Relaxed structures: Immm Ti3B4(001) on Fm-3m Cu(110)

8 cells of Ti3B4(001) on 9 of Cu(110), with [100] along [1-11]; the film is strained by +1.9% and +0.8% in the plane and −0.2% along its normal. The learned potential PET-MAD placed the film on the substrate, for up to three pairs of terminations. DFT then relaxed up to 6 Å on each side of the interface, with the rest of the substrate held and the rest of the film rigid, and the same atoms of each slab alone.

The interface (64 B, 90 Cu and 48 Ti atoms), relaxed in r2SCAN+rVV10:
202
Lattice="-5.0479 3.5694 0 -7.5718 -10.7081 0 0 0 38.4" pbc="T T F"
Cu -8.83 -8.925 6.872
Cu -11.354 -5.356 6.872
Cu -8.83 -5.356 6.872
Cu -6.306 -5.356 6.872
Cu -8.83 -1.787 6.872
Cu -6.306 -1.787 6.872
Cu -3.782 -1.787 6.872
Cu -6.306 1.783 6.872
Cu -3.782 1.783 6.872
Cu -10.092 -7.141 8.008
Cu -7.568 -7.141 8.008
Cu -10.092 -3.571 8.008
Cu -7.568 -3.571 8.008
Cu -5.044 -3.571 8.008
Cu -7.568 -0.002 8.008
Cu -5.044 -0.002 8.008
Cu -2.52 -0.002 8.008
Cu -5.044 3.568 8.008
Cu -8.829 -8.923 9.305
Cu -11.353 -5.354 9.305
Cu -8.829 -5.354 9.305
Cu -6.305 -5.354 9.305
Cu -8.829 -1.785 9.305
Cu -6.305 -1.785 9.305
Cu -3.781 -1.784 9.305
Cu -6.305 1.785 9.305
Cu -3.781 1.785 9.305
Cu -10.094 -7.139 10.54
Cu -7.57 -7.139 10.54
Cu -10.094 -3.57 10.54
Cu -7.57 -3.57 10.54
Cu -5.046 -3.57 10.54
Cu -7.57 0 10.54
Cu -5.046 0 10.54
Cu -2.523 0 10.54
Cu -5.046 3.569 10.54
Cu -8.834 -8.924 11.778
Cu -6.31 -8.923 11.778
Cu -8.834 -5.354 11.778
Cu -6.31 -5.354 11.778
Cu -3.786 -5.354 11.778
Cu -6.31 -1.785 11.778
Cu -3.786 -1.785 11.778
Cu -1.262 -1.785 11.778
Cu -3.786 1.785 11.778
Cu -10.102 -3.613 13.026
Cu -7.564 -3.598 13.04
Cu -5.044 -3.564 12.951
Cu -2.524 -3.546 13.03
Cu -7.566 -10.697 13.056
Cu -7.577 -7.16 13.068
Cu -10.099 -7.131 13.062
Cu -5.048 0.021 13.053
Cu -2.511 0.011 13.079
Cu -8.821 -1.821 14.191
Cu -8.832 -8.913 14.33
Cu -8.838 -5.371 14.336
Cu -6.323 -5.398 14.256
Cu -6.317 -1.771 14.257
Cu -1.26 -1.769 14.331
Cu -3.764 -1.739 14.291
Cu -3.775 1.789 14.301
Cu -11.362 -5.369 14.393
Cu -5.047 -3.577 15.293
Cu -5.074 -7.125 15.491
Cu -2.525 -3.568 15.503
Cu -0.052 0.023 15.548
Cu -10.012 -7.151 15.591
Cu -7.608 -7.139 15.632
Cu -7.535 -3.67 15.562
Cu -5.003 -0.042 15.594
Cu -2.494 0.098 15.721
Cu -8.71 -1.815 16.561
Cu -6.366 -1.843 16.726
Cu -3.914 1.961 16.744
Cu -6.302 -5.484 16.791
Cu -3.613 -1.708 16.804
Cu -6.292 1.53 16.845
Cu -8.635 -8.992 17.003
Cu -9.054 -5.005 17.011
Cu -11.224 -6.416 17.469
Cu -4.907 -3.636 17.559
Cu -6.398 -7.736 17.704
Cu -8.828 -6.954 18.296
Cu -7.209 -3.965 18.333
Cu -2.542 -3.53 18.27
Cu -0.61 -0.44 18.342
Cu -2.962 0.775 18.377
Cu -4.539 -6.126 18.48
Cu -5.09 -1.393 18.554
Ti -8.469 -9.098 19.798
Ti -11.049 -7.35 19.808
Ti -6.701 -6.423 19.839
Ti -9.265 -4.699 19.803
Ti -2.827 -1.188 19.814
Ti -5.391 0.73 19.793
Ti -4.787 -3.775 19.918
Ti -7.308 -1.977 19.859
B -3.154 1.111 20.541
B -6.347 -8.676 20.631
B -8.871 -6.902 20.565
B -4.482 -6.016 20.606
B -7.018 -4.208 20.573
B -2.551 -3.345 20.574
B -5.075 -1.529 20.625
B -0.638 -0.643 20.555
B -1.904 0.238 21.436
B -4.426 2.017 21.433
B -7.609 -7.788 21.468
B -10.135 -6.013 21.463
B -5.748 -5.119 21.474
B -8.268 -3.337 21.467
B -3.806 -2.431 21.476
B -6.334 -0.64 21.47
Ti -7.285 -10.025 22.332
Ti -9.808 -8.245 22.32
Ti -5.411 -7.348 22.346
Ti -7.938 -5.561 22.334
Ti -3.51 -4.672 22.346
Ti -6.04 -2.876 22.345
Ti -1.597 -1.988 22.329
Ti -4.12 -0.203 22.325
B -7.613 -7.79 23.228
B -10.13 -6.015 23.226
B -5.727 -5.114 23.23
B -8.248 -3.333 23.225
B -3.813 -2.436 23.229
B -6.341 -0.644 23.226
B -1.918 0.236 23.208
B -4.441 2.022 23.209
B -6.347 -8.687 24.143
B -8.871 -6.902 24.148
B -4.458 -6.008 24.146
B -6.982 -4.223 24.147
B -2.555 -3.326 24.148
B -5.079 -1.542 24.143
B -0.659 -0.654 24.133
B -3.184 1.13 24.131
Ti -8.553 -9.131 24.859
Ti -11.077 -7.346 24.859
Ti -6.66 -6.454 24.859
Ti -9.184 -4.669 24.859
Ti -4.767 -3.777 24.859
Ti -7.291 -1.992 24.859
Ti -2.874 -1.1 24.859
Ti -5.398 0.685 24.859
Ti -6.344 -8.685 26.63
Ti -8.868 -6.9 26.63
Ti -4.451 -6.008 26.63
Ti -6.975 -4.223 26.63
Ti -2.558 -3.331 26.63
Ti -5.082 -1.546 26.63
Ti -0.665 -0.654 26.63
Ti -3.189 1.131 26.63
B -8.551 -9.129 27.342
B -11.075 -7.344 27.342
B -6.658 -6.452 27.342
B -9.182 -4.667 27.342
B -4.765 -3.775 27.342
B -7.289 -1.99 27.342
B -2.872 -1.098 27.342
B -5.396 0.687 27.342
B -7.29 -10.022 28.254
B -9.814 -8.237 28.254
B -5.397 -7.345 28.254
B -7.921 -5.56 28.254
B -3.504 -4.668 28.254
B -6.028 -2.883 28.254
B -1.611 -1.991 28.254
B -4.135 -0.206 28.254
Ti -7.606 -7.791 29.15
Ti -10.13 -6.006 29.15
Ti -5.713 -5.114 29.15
Ti -8.237 -3.329 29.15
Ti -3.82 -2.437 29.15
Ti -6.344 -0.652 29.15
Ti -1.927 0.24 29.15
Ti -4.451 2.025 29.15
B -7.291 -10.021 30.017
B -9.815 -8.237 30.017
B -5.398 -7.344 30.017
B -7.922 -5.559 30.017
B -3.505 -4.667 30.017
B -6.029 -2.883 30.017
B -1.612 -1.99 30.017
B -4.136 -0.206 30.017
B -8.552 -9.128 30.948
B -11.076 -7.344 30.948
B -6.659 -6.451 30.948
B -9.183 -4.667 30.948
B -4.766 -3.774 30.948
B -7.29 -1.99 30.948
B -2.873 -1.097 30.948
B -5.397 0.687 30.948
Ti -6.345 -8.682 31.598
Ti -8.869 -6.897 31.598
Ti -4.452 -6.005 31.598
Ti -6.976 -4.22 31.598
Ti -2.559 -3.328 31.598
Ti -5.083 -1.543 31.598
Ti -0.666 -0.651 31.598
Ti -3.19 1.134 31.598

The strained slab of Immm Ti3B4(001) alone (64 B and 48 Ti atoms), relaxed in r2SCAN+rVV10:
112
Lattice="-5.0479 3.5694 0 -7.5718 -10.7081 0 0 0 25.6" pbc="T T F"
Ti -8.549 -9.141 6.94
Ti -11.073 -7.356 6.94
Ti -6.656 -6.464 6.94
Ti -9.18 -4.679 6.94
Ti -4.763 -3.787 6.94
Ti -7.287 -2.002 6.94
Ti -2.87 -1.11 6.94
Ti -5.394 0.675 6.94
B -6.34 -8.695 7.624
B -8.864 -6.91 7.624
B -4.447 -6.018 7.624
B -6.971 -4.233 7.624
B -2.554 -3.341 7.624
B -5.078 -1.556 7.624
B -0.661 -0.663 7.624
B -3.185 1.121 7.624
B -7.602 -7.802 8.52
B -10.126 -6.018 8.52
B -5.709 -5.125 8.52
B -8.233 -3.341 8.52
B -3.816 -2.448 8.52
B -6.34 -0.664 8.52
B -1.923 0.229 8.52
B -4.447 2.013 8.52
Ti -7.287 -10.033 9.394
Ti -9.811 -8.248 9.394
Ti -5.394 -7.356 9.394
Ti -7.918 -5.572 9.394
Ti -3.501 -4.679 9.394
Ti -6.025 -2.894 9.394
Ti -1.608 -2.002 9.394
Ti -4.132 -0.218 9.394
B -7.602 -7.802 10.289
B -10.126 -6.018 10.289
B -5.709 -5.125 10.289
B -8.233 -3.341 10.289
B -3.816 -2.448 10.289
B -6.34 -0.664 10.289
B -1.923 0.229 10.289
B -4.447 2.014 10.289
B -6.34 -8.695 11.209
B -8.864 -6.91 11.209
B -4.448 -6.018 11.209
B -6.971 -4.233 11.209
B -2.555 -3.341 11.209
B -5.078 -1.556 11.209
B -0.662 -0.664 11.209
B -3.186 1.121 11.209
Ti -8.549 -9.141 11.915
Ti -11.073 -7.356 11.915
Ti -6.656 -6.464 11.915
Ti -9.18 -4.679 11.915
Ti -4.763 -3.787 11.915
Ti -7.287 -2.002 11.915
Ti -2.87 -1.11 11.915
Ti -5.394 0.675 11.915
Ti -6.34 -8.695 13.686
Ti -8.864 -6.911 13.686
Ti -4.447 -6.018 13.686
Ti -6.971 -4.234 13.686
Ti -2.554 -3.341 13.686
Ti -5.078 -1.556 13.686
Ti -0.661 -0.664 13.686
Ti -3.185 1.12 13.686
B -8.547 -9.139 14.398
B -11.071 -7.355 14.398
B -6.654 -6.462 14.398
B -9.178 -4.678 14.398
B -4.761 -3.785 14.398
B -7.285 -2.001 14.398
B -2.868 -1.108 14.398
B -5.392 0.676 14.398
B -7.286 -10.032 15.31
B -9.81 -8.248 15.31
B -5.393 -7.355 15.31
B -7.917 -5.571 15.31
B -3.5 -4.678 15.31
B -6.024 -2.894 15.31
B -1.607 -2.001 15.31
B -4.131 -0.217 15.31
Ti -7.602 -7.801 16.206
Ti -10.126 -6.017 16.206
Ti -5.709 -5.124 16.206
Ti -8.233 -3.34 16.206
Ti -3.816 -2.447 16.206
Ti -6.34 -0.663 16.206
Ti -1.923 0.23 16.206
Ti -4.447 2.015 16.206
B -7.287 -10.032 17.073
B -9.81 -8.247 17.073
B -5.394 -7.354 17.073
B -7.917 -5.57 17.073
B -3.501 -4.678 17.073
B -6.025 -2.893 17.073
B -1.608 -2.001 17.073
B -4.132 -0.216 17.073
B -8.548 -9.139 18.003
B -11.072 -7.354 18.003
B -6.655 -6.462 18.003
B -9.179 -4.677 18.003
B -4.762 -3.785 18.003
B -7.286 -2 18.003
B -2.869 -1.108 18.003
B -5.393 0.677 18.003
Ti -6.341 -8.692 18.654
Ti -8.865 -6.907 18.654
Ti -4.448 -6.015 18.654
Ti -6.972 -4.231 18.654
Ti -2.555 -3.338 18.654
Ti -5.079 -1.553 18.654
Ti -0.662 -0.661 18.654
Ti -3.186 1.124 18.654
